Relaxed crystal structures

In3AsS6 (R-3m), relaxed in r2SCAN+rVV10:
{"group": "R-3m", "cell": {"a": 3.93, "c": 51.415}, "sites": [["In", "3a", 0, 0, 0], ["In", "6c", 0, 0, 0.257], ["As", "3b", 0, 0, 0.5], ["S", "6c", 0, 0, 0.0944], ["S", "6c", 0, 0, 0.1921], ["S", "6c", 0, 0, 0.3063]]}

In3AsS6 (C2/m), relaxed in r2SCAN+rVV10:
{"group": "C2/m", "cell": {"a": 6.429, "b": 11.254, "c": 12.444, "beta": 100.71}, "sites": [["In", "4g", 0, 0.3395, 0], ["In", "8j", 0.423, 0.3325, 0.2632], ["As", "4i", 0.4342, 0, 0.2799], ["S", "4i", 0.7249, 0, 0.1177], ["S", "8j", 0.7106, 0.3179, 0.1275], ["S", "4i", 0.1425, 0, 0.3724], ["S", "8j", 0.621, 0.1554, 0.3771]]}

In2S3 (Immm), relaxed in r2SCAN+rVV10:
{"group": "Immm", "cell": {"a": 3.717, "b": 5.325, "c": 11.503}, "sites": [["In", "4i", 0, 0, 0.1619], ["S", "2b", 0, 0.5, 0.5], ["S", "4j", 0.5, 0, 0.3167]]}

In3AsS6 (Cm), relaxed in r2SCAN+rVV10:
{"group": "Cm", "cell": {"a": 6.541, "b": 11.343, "c": 18.489, "beta": 90.63}, "sites": [["S", "2a", 0, 0, 0], ["S", "4b", -0.0017, 0.3142, 0.0006], ["As", "2a", 0.6675, 0, 0.1013], ["In", "4b", 0.6634, 0.3337, 0.0924], ["S", "2a", 0.3466, 0, 0.1632], ["S", "4b", 0.8206, 0.155, 0.1647], ["As", "2a", 0.3259, 0, 0.9017], ["In", "4b", 0.3303, 0.3345, 0.9111], ["S", "2a", 0.6508, 0, 0.8385], ["S", "4b", 0.1746, 0.155, 0.8375], ["S", "2a", 0.9827, 0, 0.3257], ["S", "4b", 0.5021, 0.1603, 0.3251], ["As", "2a", 0.6641, 0, 0.3875], ["In", "4b", 0.6653, 0.3335, 0.3997], ["S", "2a", 0.3254, 0, 0.4835], ["S", "4b", 0.8375, 0.1709, 0.4823], ["In", "2a", 0.3294, 0, 0.6126], ["In", "4b", 0.832, 0.1675, 0.6111], ["S", "2a", -0.0038, 0, 0.6755], ["S", "4b", 0.0017, 0.3336, 0.6757]]}

In3AsS6 (P41212), relaxed in r2SCAN+rVV10:
{"group": "P4_12_12", "cell": {"a": 7.771, "c": 31.405}, "sites": [["In", "8b", 0.2808, 0.2641, 0.3305], ["In", "8b", 0.2508, -0.0262, 0.1267], ["In", "8b", 0.2683, 1.0097, 0.4582], ["As", "8b", 0.2691, 0.5633, 0.4632], ["S", "8b", 0.2762, 0.9933, 0.3751], ["S", "8b", 0.2766, 0.529, 0.3732], ["S", "8b", 0.2628, 0.0058, 0.2096], ["S", "8b", 0.2563, 0.4556, 0.2066], ["S", "8b", 0.2604, 0.0471, 0.5404], ["S", "8b", 0.2582, 0.5165, 0.5385]]}

In3AsS6 (C2/c), relaxed in r2SCAN+rVV10:
{"group": "C2/c", "cell": {"a": 11.01, "b": 10.969, "c": 16.829, "beta": 110.97}, "sites": [["In", "4a", 0, 0, 0], ["In", "4c", 0.25, 0.25, 0], ["In", "8f", 0.6831, 0.1206, 0.0891], ["In", "8f", 0.5843, 0.7527, 0.1668], ["As", "8f", 0.3125, 0.029, 0.1759], ["S", "8f", 0.0047, 0.2481, 0.0003], ["S", "8f", 0.2334, 0.0149, 0.996], ["S", "8f", 0.3201, 0.2409, 0.1674], ["S", "8f", 0.0972, 0.0128, 0.1647], ["S", "8f", 0.3492, 0.7655, 0.1688], ["S", "8f", 0.5862, 0.0005, 0.1737]]}

In3AsS6 (C2), relaxed in r2SCAN+rVV10:
{"group": "C2", "cell": {"a": 6.451, "b": 11.187, "c": 12.4, "beta": 99.29}, "sites": [["In", "2a", 0, 0.3333, 0], ["In", "2a", 0, 0.6712, 0], ["In", "4c", 0.4233, 0.0083, 0.2643], ["In", "4c", 0.4213, 0.6729, 0.2619], ["As", "4c", 0.4238, 0.3366, 0.2798], ["S", "4c", 0.6883, 0.0089, 0.127], ["S", "4c", 0.7245, 0.3304, 0.1239], ["S", "4c", 0.7032, 0.664, 0.1244], ["S", "4c", 0.143, 0.339, 0.3761], ["S", "4c", 0.6155, 0.4989, 0.3736], ["S", "4c", 0.6155, 0.1837, 0.3771]]}

In3AsS6 (P-1), relaxed in r2SCAN+rVV10:
{"group": "P-1", "cell": {"a": 6.431, "b": 6.486, "c": 12.358, "alpha": 99.72, "beta": 85.7, "gamma": 119.71}, "sites": [["In", "2i", 0.3396, 0.6793, 0.0001], ["In", "2i", 0.6671, 0.7528, 0.2654], ["In", "2i", 1.0021, 0.4225, 0.2637], ["As", "2i", 0.3402, 0.0926, 0.279], ["S", "2i", 0.6854, 0.0393, 0.118], ["S", "2i", 0.9848, 0.6781, 0.1277], ["S", "2i", 0.3508, 0.4082, 0.1282], ["S", "2i", 0.0192, 0.1252, 0.3737], ["S", "2i", 0.649, 0.434, 0.3779], ["S", "2i", 0.3371, 0.8153, 0.3773]]}

In3AsS6 (R-3), relaxed in r2SCAN+rVV10:
{"group": "R-3", "cell": {"a": 6.411, "c": 36.927}, "sites": [["In", "6c", 0, 0, 0.3403], ["In", "6c", 0, 0, 0.0809], ["In", "6c", 0, 0, 0.7574], ["As", "6c", 0, 0, 0.4306], ["S", "18f", 0.353, 0.0276, 0.0412], ["S", "18f", 0.3155, 0.3367, 0.1258]]}

In3AsS6 (P1), relaxed in r2SCAN+rVV10:
{"group": "P1", "cell": {"a": 6.424, "b": 6.428, "c": 12.488, "alpha": 95.02, "beta": 79.84, "gamma": 119.86}, "sites": [["In", "1a", 0.329, 0.6667, 0.012], ["In", "1a", 0.6614, 0.3226, 0.9954], ["In", "1a", 0.9115, -0.0014, 0.2475], ["In", "1a", 0.571, 0.3358, 0.2802], ["In", "1a", 0.0787, 0.3324, 0.7409], ["In", "1a", 0.7422, 0.6643, 0.7412], ["As", "1a", 0.2308, 0.6661, 0.2928], ["As", "1a", 0.4226, -0.0034, 0.7253], ["S", "1a", 0.3019, 0.0123, 0.1271], ["S", "1a", 0.9359, 0.3317, 0.1311], ["S", "1a", 0.6207, 0.6449, 0.1307], ["S", "1a", 0.1834, 0.3373, 0.3812], ["S", "1a", 0.5291, 0.9784, 0.3802], ["S", "1a", 0.8913, 0.6859, 0.382], ["S", "1a", 0.7148, -0.0092, 0.8822], ["S", "1a", 0.0306, 0.6402, 0.8771], ["S", "1a", 0.3813, 0.3584, 0.879], ["S", "1a", 0.1326, -0.0011, 0.6317], ["S", "1a", 0.4517, 0.6863, 0.6267], ["S", "1a", 0.7626, 0.3105, 0.6284]]}

In3AsS6 (P-1), relaxed in r2SCAN+rVV10:
{"group": "P-1", "cell": {"a": 6.485, "b": 7.487, "c": 9.153, "alpha": 89.69, "beta": 89.96, "gamma": 89.42}, "sites": [["In", "2i", 0.0825, 0.1227, 0.1838], ["In", "2i", 0.0904, 0.6272, 0.1933], ["In", "2i", 0.4109, 0.624, 0.8134], ["As", "2i", 0.4154, 0.1257, 0.7904], ["S", "2i", 0.0778, 0.6245, 0.6687], ["S", "2i", 0.1072, 0.1244, 0.6642], ["S", "2i", 0.2198, 0.8606, 0.0036], ["S", "2i", 0.2588, 0.3879, 0.0158], ["S", "2i", 0.4238, 0.1093, 0.3309], ["S", "2i", 0.433, 0.6432, 0.3399]]}

In3AsS6 (P21/m), relaxed in r2SCAN+rVV10:
{"group": "P2_1/m", "cell": {"a": 6.432, "b": 7.526, "c": 9.14, "beta": 90.82}, "sites": [["S", "2a", 0, 0, 0], ["S", "2e", 0.5264, 0.25, 0.0044], ["As", "2e", 0.8288, 0.75, 0.2022], ["In", "2e", 0.8367, 0.25, 0.1895], ["In", "4f", 0.3272, -0.0063, 0.1883], ["S", "2e", 0.1382, 0.75, 0.3354], ["S", "2e", 0.1776, 0.25, 0.3279], ["S", "4f", 0.6705, 0.9861, 0.3335]]}
